Relaxed structures: F-43m CuI(110) on P4mm PbTiO3(100)

2 cells of CuI(110) on 3 of PbTiO3(100), with [1-10] along [001]; the film is strained by −2.3% and −2.4% in the plane and +2.5% along its normal. The learned potential PET-MAD placed the film on the substrate, for up to three pairs of terminations. DFT then relaxed up to 6 Å on each side of the interface, with the rest of the substrate held and the rest of the film rigid, and the same atoms of each slab alone.

The interface (18 Cu, 18 I, 45 O, 15 Pb and 15 Ti atoms), relaxed in r2SCAN+rVV10:
111
Lattice="0 4.1329 0 -11.686 0 0 0 0 51.2" pbc="T T F"
O -9.741 2.581 6.62
O -5.845 2.581 6.62
O -1.95 2.581 6.62
Pb -11.676 3.959 6.631
Pb -7.781 3.959 6.631
Pb -3.886 3.959 6.631
O -9.745 0.439 8.48
O -5.849 0.439 8.48
O -1.954 0.439 8.48
Ti -9.734 2.214 8.467
Ti -5.839 2.214 8.467
Ti -1.944 2.214 8.467
O -7.793 2.579 8.499
O -3.898 2.579 8.499
O -0.002 2.579 8.499
O -9.742 2.558 10.472
O -5.847 2.558 10.472
O -1.951 2.558 10.472
Pb -11.678 4.118 10.495
Pb -7.783 4.118 10.495
Pb -3.887 4.118 10.495
O -9.738 0.443 12.406
O -5.843 0.443 12.406
O -1.948 0.443 12.406
Ti -9.738 2.231 12.406
Ti -5.843 2.231 12.406
Ti -1.948 2.231 12.406
O -7.791 2.542 12.406
O -3.895 2.542 12.406
O 0 2.542 12.406
Pb -7.791 0.016 14.353
Pb -3.895 0.016 14.353
Pb 0 0.016 14.353
O -9.738 2.542 14.353
O -5.843 2.542 14.353
O -1.948 2.542 14.353
O -9.738 0.443 16.301
O -5.843 0.443 16.301
O -1.948 0.443 16.301
Ti -9.738 2.231 16.301
Ti -5.843 2.231 16.301
Ti -1.948 2.231 16.301
O -7.791 2.542 16.301
O -3.895 2.542 16.301
O 0 2.542 16.301
Pb -7.791 0.016 18.249
Pb -3.895 0.016 18.249
Pb 0 0.016 18.249
O -9.738 2.542 18.249
O -5.843 2.542 18.249
O -1.948 2.542 18.249
O -9.738 0.452 20.178
O -5.843 0.453 20.181
O -1.965 0.453 20.208
Ti -9.751 2.222 20.159
Ti -5.835 2.222 20.167
Ti -1.939 2.226 20.176
O -7.792 2.543 20.2
O -3.899 2.547 20.193
O -0.011 2.531 20.172
O -9.779 2.524 22.121
Pb -3.821 0.038 22.237
Pb -7.804 0.058 22.189
O -5.842 2.491 22.16
O -1.971 2.528 22.156
Pb -0.008 0.074 22.293
Ti -9.73 2.241 23.946
O -9.736 0.479 24.026
O -1.95 0.453 23.993
Ti -5.788 2.248 23.981
Ti -1.905 2.21 24.025
O -7.833 2.577 24.005
O -3.933 2.493 24.098
O -0.011 2.509 24.094
O -5.93 0.441 24.2
Cu -7.076 4.021 25.692
I -2.292 2.116 27.012
I -7.791 2.02 27.103
Cu -2.267 0.03 28.613
Cu -0.729 2.067 29.114
I -10.825 4.128 29.063
I -4.939 4.101 29.197
Cu -6.456 2.027 29.306
Cu -9.481 4.102 31.241
Cu -3.494 4.094 31.271
I -7.918 2.036 31.395
I -1.987 2.029 31.394
Cu -6.429 2.027 33.512
Cu -0.586 2.027 33.512
I -10.743 4.094 33.512
I -4.9 4.094 33.512
I -7.822 2.028 35.682
I -1.979 2.028 35.682
Cu -9.35 4.094 35.682
Cu -3.507 4.094 35.682
Cu -6.429 2.027 37.852
Cu -0.586 2.027 37.852
I -10.743 4.094 37.851
I -4.9 4.094 37.851
I -7.866 2.034 39.986
I -2.023 2.034 39.986
Cu -9.402 4.099 40.079
Cu -3.559 4.099 40.079
I -10.877 4.105 42.151
I -5.034 4.105 42.151
Cu -6.745 2.037 42.318
Cu -0.902 2.037 42.318
Cu -8.573 4.104 43.286
Cu -2.73 4.104 43.286
I -7.86 2.038 44.587
I -2.017 2.038 44.587

The strained slab of F-43m CuI(110) alone (18 Cu and 18 I atoms), relaxed in r2SCAN+rVV10:
36
Lattice="0 4.1329 0 -11.686 0 0 0 0 32" pbc="T T F"
I -7.856 1.993 7.096
I -2.014 1.993 7.096
Cu -8.563 4.059 8.403
Cu -2.72 4.059 8.402
Cu -6.739 1.994 9.364
Cu -0.896 1.994 9.364
I -10.872 4.062 9.531
I -5.029 4.062 9.531
Cu -9.396 4.055 11.602
Cu -3.553 4.055 11.602
I -7.859 1.99 11.696
I -2.017 1.99 11.696
Cu -6.422 1.984 13.83
Cu -0.579 1.984 13.83
I -10.737 4.051 13.83
I -4.894 4.051 13.83
I -7.816 1.984 15.999
I -1.973 1.984 15.999
Cu -9.344 4.05 16
Cu -3.501 4.05 16
Cu -6.422 1.984 18.169
Cu -0.579 1.984 18.169
I -10.737 4.051 18.169
I -4.894 4.051 18.169
I -7.86 1.99 20.303
I -2.017 1.99 20.303
Cu -9.396 4.055 20.397
Cu -3.553 4.055 20.397
I -10.871 4.061 22.469
I -5.028 4.061 22.469
Cu -6.738 1.993 22.635
Cu -0.895 1.993 22.635
Cu -8.567 4.061 23.604
Cu -2.724 4.061 23.604
I -7.854 1.994 24.904
I -2.011 1.994 24.904

The interface (18 Cu, 18 I, 45 O, 15 Pb and 15 Ti atoms), relaxed in r2SCAN+rVV10:
111
Lattice="0 4.1329 0 -11.686 0 0 0 0 51.84" pbc="T T F"
O -11.683 2.51 6.766
O -7.788 2.51 6.766
O -3.892 2.51 6.766
O -9.738 0.468 6.876
O -5.842 0.468 6.876
O -1.947 0.468 6.876
Ti -9.741 2.236 6.955
Ti -5.845 2.236 6.955
Ti -1.95 2.236 6.955
Pb -7.791 0.076 8.62
Pb -3.896 0.076 8.62
Pb 0 0.076 8.62
O -9.738 2.512 8.765
O -5.843 2.512 8.765
O -1.948 2.512 8.765
O -9.74 0.462 10.73
O -5.844 0.462 10.73
O -1.949 0.462 10.73
O -7.79 2.549 10.727
O -3.894 2.549 10.727
O 0.001 2.549 10.727
Ti -9.745 2.227 10.75
Ti -5.849 2.227 10.75
Ti -1.954 2.227 10.75
Pb -7.791 0.016 12.664
Pb -3.895 0.016 12.664
Pb 0 0.016 12.664
O -9.738 2.542 12.664
O -5.843 2.542 12.664
O -1.948 2.542 12.664
O -9.738 0.443 14.611
O -5.843 0.443 14.611
O -1.948 0.443 14.611
Ti -9.738 2.231 14.611
Ti -5.843 2.231 14.611
Ti -1.948 2.231 14.611
O -7.791 2.542 14.611
O -3.895 2.542 14.611
O 0 2.542 14.611
Pb -7.791 0.016 16.559
Pb -3.895 0.016 16.559
Pb 0 0.016 16.559
O -9.738 2.542 16.559
O -5.843 2.542 16.559
O -1.948 2.542 16.559
O -9.738 0.443 18.507
O -5.843 0.443 18.507
O -1.948 0.443 18.507
Ti -9.738 2.231 18.507
Ti -5.843 2.231 18.507
Ti -1.948 2.231 18.507
O -7.791 2.542 18.507
O -3.895 2.542 18.507
O 0 2.542 18.507
O -9.718 2.556 20.436
O -1.96 2.559 20.43
Pb -11.683 4.127 20.419
Pb -7.797 4.131 20.434
Pb -3.889 4.13 20.426
O -5.85 2.545 20.461
O -9.707 0.432 22.427
O -1.968 0.429 22.4
Ti -9.738 2.219 22.43
Ti -5.842 2.227 22.436
Ti -1.938 2.219 22.42
O -11.683 2.55 22.357
O -7.783 2.585 22.44
O -3.902 2.561 22.414
O -5.843 0.458 22.462
O -9.766 2.57 24.278
O -1.926 2.564 24.269
Pb -7.892 3.998 24.334
Pb -0.002 3.988 24.291
Pb -3.777 4.06 24.262
O -5.852 2.604 24.355
Cu -5.516 1.897 26.05
I -10.687 0.098 27.502
I -5.198 4.128 27.587
Cu -11.017 2.16 29.092
I -2.017 2.188 29.498
Cu -3.554 0.132 29.626
I -7.901 2.141 29.721
Cu -9.476 0.074 29.797
Cu -0.662 2.167 31.655
I -4.899 0.099 31.828
Cu -6.446 2.166 31.813
I -10.855 0.101 31.945
Cu -9.346 0.101 33.998
Cu -3.503 0.101 33.998
I -7.818 2.167 33.998
I -1.975 2.167 33.998
I -10.739 0.101 36.168
I -4.896 0.101 36.168
Cu -6.425 2.167 36.168
Cu -0.582 2.167 36.168
Cu -9.346 0.101 38.337
Cu -3.503 0.101 38.337
I -7.818 2.167 38.337
I -1.975 2.167 38.337
I -10.783 0.107 40.472
I -4.94 0.107 40.472
Cu -6.477 2.172 40.565
Cu -0.634 2.172 40.565
I -7.952 2.178 42.637
I -2.109 2.178 42.637
Cu -9.662 0.11 42.804
Cu -3.819 0.11 42.804
Cu -11.491 2.178 43.772
Cu -5.648 2.178 43.772
I -10.778 0.111 45.072
I -4.935 0.111 45.072
